Relaxed structures: β-Al1.25In0.25Ga0.5O3/β-Al1.5In0.25Ga0.25O3 on β-Ga2O3(001)

Each layer is strained to the substrate's lattice, and an alloy is one ordered cell. In a superlattice, the layers' middles were held while the interfaces relaxed.

A superlattice of the two layers (Al27Ga8In5O60), relaxed in r2SCAN:
100
Lattice="12.254 0 0 0 3.039 0 5.5747 0 27.7665" pbc="T T T"
O 8.07 1.52 0.455
O 1.777 0 0.633
Ga 4.581 1.52 1.056
Al 10.997 0 1.221
O 5.577 0 1.353
O 11.89 1.52 1.475
In 7.682 0 1.793
Al 1.466 1.52 1.763
O 3.276 1.52 2.395
O 9.756 0 2.539
O 1.317 0 3.161
O 7.615 1.52 3.322
Al 3.15 0 3.74
Al 9.546 1.52 3.941
O 5.033 0 4.026
O 11.409 1.52 4.207
Ga 6.042 1.52 4.334
Al 12.295 0 4.461
O 2.869 1.52 4.843
O 9.286 0 5.049
O 6.718 1.52 6.005
O 12.681 0 6.199
Ga 3.238 1.52 6.631
Al 9.653 0 6.786
O 4.232 0 6.926
O 10.544 1.52 7.042
In 6.339 0 7.348
Al 12.374 1.52 7.33
O 1.929 1.52 7.965
O 8.41 0 8.104
O 12.225 0 8.731
O 6.269 1.52 8.884
Al 14.058 0 9.309
Al 8.198 1.52 9.508
O 3.688 0 9.599
O 10.063 1.52 9.777
Ga 4.696 1.52 9.903
Al 10.952 0 10.034
O 13.778 1.52 10.414
O 7.945 0 10.618
O 5.38 1.52 11.568
O 11.343 0 11.772
Ga 14.143 1.52 12.206
Al 8.317 0 12.354
O 2.889 0 12.486
O 9.21 1.52 12.613
In 4.995 0 12.908
Al 11.042 1.52 12.906
O 12.841 1.52 13.548
O 7.068 0 13.663
O 10.891 0 14.312
O 4.929 1.52 14.445
Al 12.717 0 14.912
Al 6.853 1.52 15.063
O 14.604 0 15.151
O 8.715 1.52 15.332
Ga 3.353 1.52 15.454
Al 9.601 0 15.588
O 12.468 1.52 16.032
O 6.599 0 16.176
O 4.002 1.52 17.134
O 10.002 0 17.315
Al 12.829 1.52 17.758
Al 6.983 0 17.907
O 13.723 0 18.012
O 7.881 1.52 18.163
Al 9.725 1.52 18.441
In 15.869 0 18.468
O 11.552 1.52 19.036
O 5.722 0 19.206
O 9.582 0 19.846
O 15.838 1.52 19.991
Al 11.406 0 20.424
Al 5.529 1.52 20.597
O 13.284 0 20.689
O 7.396 1.52 20.866
Ga 14.273 1.52 21.01
Al 8.285 0 21.121
O 11.16 1.52 21.551
O 5.273 0 21.712
O 14.939 1.52 22.677
O 8.68 0 22.85
Al 11.499 1.52 23.286
Al 5.655 0 23.443
O 12.393 0 23.555
O 6.55 1.52 23.697
In 14.542 0 24.007
Al 8.388 1.52 23.972
O 10.223 1.52 24.562
O 16.652 0 24.747
O 8.247 0 25.367
O 14.509 1.52 25.53
Al 10.08 0 25.924
Al 16.46 1.52 26.137
O 11.955 0 26.24
O 6.075 1.52 26.41
Ga 12.952 1.52 26.564
Al 6.965 0 26.663
O 9.802 1.52 27.03
O 16.202 0 27.252
